Relaxed structures: I41/amd MoB(001) on I4/mmm SnF4(001)

8 cells of MoB(001) on 5 of SnF4(001), with [110] along [120]; the film is strained by +3.2% and +3.2% in the plane and −2.0% along its normal. The learned potential PET-MAD placed the film on the substrate, for up to three pairs of terminations. DFT then relaxed up to 6 Å on each side of the interface, with the rest of the substrate held and the rest of the film rigid, and the same atoms of each slab alone.

The interface (48 B, 100 F, 48 Mo and 25 Sn atoms), relaxed in r2SCAN+rVV10:
221
Lattice="4.0647 8.1294 0 -8.1294 4.0647 0 0 0 46.08" pbc="T T F"
F -4.076 4.065 7.045
F -0.011 4.065 7.045
F -4.076 8.13 7.045
F -0.011 8.13 7.045
F 4.053 8.13 7.045
F -0.002 2.03 8.907
F -6.101 4.061 8.908
Sn -4.068 4.061 8.922
F -2.037 4.061 8.908
Sn -0.004 4.061 8.922
F 2.028 4.061 8.908
F -4.066 6.095 8.907
F -0.002 6.095 8.907
Sn -4.068 8.126 8.922
F -2.037 8.126 8.908
Sn -0.004 8.126 8.922
F 2.028 8.126 8.908
Sn 4.061 8.126 8.922
F -4.066 10.159 8.907
F -0.002 10.159 8.907
F -0.004 0.003 10.812
F -4.069 4.067 10.812
F -0.004 4.067 10.812
F -4.069 8.132 10.812
F -0.004 8.132 10.812
F -2.034 2.034 10.945
F -6.099 6.099 10.945
F -2.034 6.099 10.945
F 2.03 6.099 10.945
F -2.034 10.163 10.945
F -4.065 2.032 12.837
Sn -2.032 2.032 12.837
F 0 2.032 12.837
F -6.097 4.065 12.837
F -2.032 4.065 12.837
F 2.032 4.065 12.837
Sn -6.097 6.097 12.837
F -4.065 6.097 12.837
Sn -2.032 6.097 12.837
F 0 6.097 12.837
Sn 2.032 6.097 12.837
F -2.032 8.129 12.837
F 2.032 8.129 12.837
F -4.065 10.162 12.837
Sn -2.032 10.162 12.837
F 0 0 14.74
F -2.032 2.032 14.737
F -4.065 4.065 14.74
F 0 4.065 14.74
F -6.097 6.097 14.737
F -2.032 6.097 14.737
F 2.032 6.097 14.737
F -4.065 8.129 14.74
F 0 8.129 14.74
F -2.032 10.162 14.737
Sn 0 0 16.64
F -4.065 2.032 16.64
F 0 2.032 16.64
F -6.097 4.065 16.64
Sn -4.065 4.065 16.64
F -2.032 4.065 16.64
Sn 0 4.065 16.64
F 2.032 4.065 16.64
F -4.065 6.097 16.64
F 0 6.097 16.64
Sn -4.065 8.129 16.64
F -2.032 8.129 16.64
Sn 0 8.129 16.64
F 2.032 8.129 16.64
F -4.065 10.162 16.64
F 0 0 18.54
F -2.032 2.032 18.543
F -4.065 4.065 18.54
F 0 4.065 18.54
F -6.097 6.097 18.543
F -2.032 6.097 18.543
F 2.032 6.097 18.543
F -4.065 8.129 18.54
F 0 8.129 18.54
F -2.032 10.162 18.543
F -4.065 2.032 20.443
Sn -2.032 2.032 20.443
F 0 2.032 20.443
F -6.097 4.065 20.443
F -2.032 4.065 20.443
F 2.032 4.065 20.443
Sn -6.097 6.097 20.443
F -4.065 6.097 20.443
Sn -2.032 6.097 20.443
F 0 6.097 20.443
Sn 2.032 6.097 20.443
F -2.032 8.129 20.443
F 2.032 8.129 20.443
F -4.065 10.162 20.443
Sn -2.032 10.162 20.443
F -3.965 3.985 21.954
F -2.054 2.013 22.34
F -2.059 6.037 22.345
F -5.964 6.071 22.346
F 2.017 6.066 22.322
F -2.036 10.254 22.344
F -0.007 3.886 22.432
F -0.261 8.2 22.433
F -3.882 8.072 22.534
F 0.127 0.276 22.562
Sn -4.196 4.196 23.892
F 1.916 8.069 24.015
F -0.018 6.095 24.087
F -4.165 10.302 24.07
F -6.066 8.125 24.171
Sn 0.022 4.101 24.313
Sn -0.072 8.123 24.317
Sn -0.182 0.093 24.426
Sn -4.072 8.318 24.407
F -0.108 2.107 24.696
F -1.897 4.15 24.658
F -2.051 8.388 24.671
F 0.117 10.019 24.713
F -6.526 4.072 25.144
F -3.952 6.505 25.058
F 0.603 4.292 26.167
F 0.04 7.471 26.155
F 3.057 8.095 26.203
F -4.275 9.077 26.205
F -4.017 4.031 26.568
B -4.183 4.135 27.924
B -0.103 2.099 28.165
B -1.163 5.159 28.169
B 1.923 6.164 28.181
B -5.2 7.147 28.153
B -2.134 8.199 28.167
B 0.915 9.256 28.169
B -3.119 11.238 28.17
Mo 0.883 4.142 28.45
Mo 2.972 8.185 28.45
Mo -4.181 9.188 28.447
Mo -6.226 5.164 28.547
Mo -0.094 7.213 28.453
Mo -2.097 3.088 28.567
Mo -3.135 6.203 28.551
Mo -1.14 10.192 28.567
Mo -4.152 4.129 30.306
Mo -0.108 2.096 30.365
Mo -1.106 5.155 30.366
Mo 1.937 6.163 30.358
Mo -5.182 7.185 30.362
Mo -2.14 8.192 30.367
Mo 0.926 9.204 30.371
Mo -3.173 11.232 30.366
B -2.12 3.115 31.008
B 0.921 4.134 30.993
B -6.202 5.141 30.996
B -3.143 6.165 31.004
B -0.091 7.178 30.995
B 2.945 8.188 31.001
B -4.175 9.209 31
B -1.123 10.223 31.002
B -3.66 2.613 32.024
B -0.601 3.626 32.049
B -7.724 4.633 32.047
B -4.671 5.642 32.019
B 1.426 7.681 32.046
B -5.691 8.703 32.043
B -2.646 9.717 32.05
B -1.617 6.671 32.05
Mo -1.627 1.589 32.73
Mo -5.679 3.623 32.716
Mo -2.65 4.635 32.718
Mo 0.419 5.656 32.731
Mo -6.701 6.667 32.725
Mo -3.662 7.682 32.729
Mo -0.605 8.703 32.727
Mo -4.682 10.73 32.734
Mo -3.656 2.604 34.484
Mo -0.607 3.62 34.484
Mo -7.721 4.636 34.484
Mo -4.672 5.653 34.484
Mo -1.624 6.669 34.484
Mo 1.425 7.685 34.484
Mo -5.688 8.701 34.484
Mo -2.64 9.717 34.484
B -1.625 1.588 35.154
B -5.69 3.62 35.154
B -2.642 4.637 35.154
B 0.407 5.653 35.154
B -6.706 6.669 35.154
B -3.658 7.685 35.154
B -0.609 8.701 35.154
B -4.674 10.734 35.154
B -2.134 3.11 36.246
B 0.915 4.126 36.246
B -6.199 5.143 36.246
B -3.15 6.159 36.246
B -0.102 7.175 36.246
B 2.947 8.191 36.246
B -4.166 9.207 36.246
B -1.118 10.223 36.246
Mo -0.1 2.094 36.833
Mo -4.165 4.127 36.833
Mo -1.116 5.143 36.833
Mo 1.933 6.159 36.833
Mo -5.181 7.175 36.833
Mo -2.132 8.191 36.833
Mo 0.916 9.207 36.833
Mo -3.148 11.24 36.833
Mo -2.133 3.113 38.708
Mo 0.915 4.129 38.708
Mo -6.198 5.146 38.708
Mo -3.149 6.162 38.708
Mo -0.101 7.178 38.708
Mo 2.948 8.194 38.708
Mo -4.165 9.21 38.708
Mo -1.117 10.226 38.708
B -0.101 2.099 39.031
B -4.166 4.131 39.031
B -1.117 5.147 39.031
B 1.931 6.163 39.031
B -5.182 7.18 39.031
B -2.133 8.196 39.031
B 0.915 9.212 39.031
B -3.149 11.244 39.031

The strained slab of I41/amd MoB(001) alone (48 B and 48 Mo atoms), relaxed in r2SCAN+rVV10:
96
Lattice="4.0647 8.1294 0 -8.1294 4.0647 0 0 0 24" pbc="T T F"
B -0.059 2.082 6.52
B -4.123 4.114 6.52
B -1.075 5.13 6.52
B 1.974 6.146 6.52
B -5.14 7.163 6.52
B -2.091 8.179 6.52
B 0.958 9.195 6.52
B -3.107 11.227 6.52
Mo -2.091 3.098 6.917
Mo 0.958 4.114 6.917
Mo -6.156 5.13 6.917
Mo -3.107 6.147 6.917
Mo -0.059 7.163 6.917
Mo 2.99 8.179 6.917
Mo -4.123 9.195 6.917
Mo -1.075 10.211 6.917
Mo -0.059 2.082 8.746
Mo -4.124 4.114 8.746
Mo -1.075 5.13 8.746
Mo 1.973 6.146 8.746
Mo -5.14 7.162 8.746
Mo -2.091 8.179 8.746
Mo 0.957 9.195 8.746
Mo -3.108 11.227 8.746
B -2.091 3.098 9.394
B 0.957 4.114 9.394
B -6.156 5.13 9.394
B -3.107 6.146 9.394
B -0.059 7.162 9.394
B 2.99 8.179 9.394
B -4.123 9.195 9.394
B -1.075 10.211 9.394
B -3.615 2.59 10.433
B -0.567 3.606 10.433
B -7.68 4.622 10.433
B -4.632 5.638 10.433
B -1.583 6.654 10.433
B 1.466 7.671 10.433
B -5.648 8.687 10.433
B -2.599 9.703 10.433
Mo -1.583 1.573 11.114
Mo -5.648 3.606 11.114
Mo -2.599 4.622 11.114
Mo 0.449 5.638 11.114
Mo -6.664 6.654 11.114
Mo -3.616 7.671 11.114
Mo -0.567 8.687 11.114
Mo -4.632 10.719 11.114
Mo -3.615 2.59 12.873
Mo -0.567 3.606 12.873
Mo -7.68 4.622 12.873
Mo -4.631 5.638 12.873
Mo -1.583 6.654 12.873
Mo 1.466 7.671 12.873
Mo -5.648 8.687 12.873
Mo -2.599 9.703 12.873
B -1.585 1.574 13.543
B -5.649 3.606 13.543
B -2.601 4.622 13.543
B 0.448 5.638 13.543
B -6.666 6.655 13.543
B -3.617 7.671 13.543
B -0.568 8.687 13.543
B -4.633 10.719 13.543
B -2.093 3.096 14.635
B 0.955 4.112 14.635
B -6.158 5.128 14.635
B -3.109 6.144 14.635
B -0.061 7.16 14.635
B 2.988 8.177 14.635
B -4.126 9.193 14.635
B -1.077 10.209 14.635
Mo -0.059 2.08 15.222
Mo -4.124 4.112 15.222
Mo -1.075 5.128 15.222
Mo 1.973 6.144 15.222
Mo -5.14 7.161 15.222
Mo -2.091 8.177 15.222
Mo 0.957 9.193 15.222
Mo -3.107 11.225 15.222
Mo -2.092 3.099 17.097
Mo 0.956 4.115 17.097
Mo -6.157 5.131 17.097
Mo -3.108 6.147 17.097
Mo -0.06 7.163 17.097
Mo 2.989 8.18 17.097
Mo -4.125 9.196 17.097
Mo -1.076 10.212 17.097
B -0.06 2.084 17.419
B -4.125 4.117 17.419
B -1.076 5.133 17.419
B 1.972 6.149 17.419
B -5.141 7.165 17.419
B -2.092 8.181 17.419
B 0.956 9.198 17.419
B -3.109 11.23 17.419
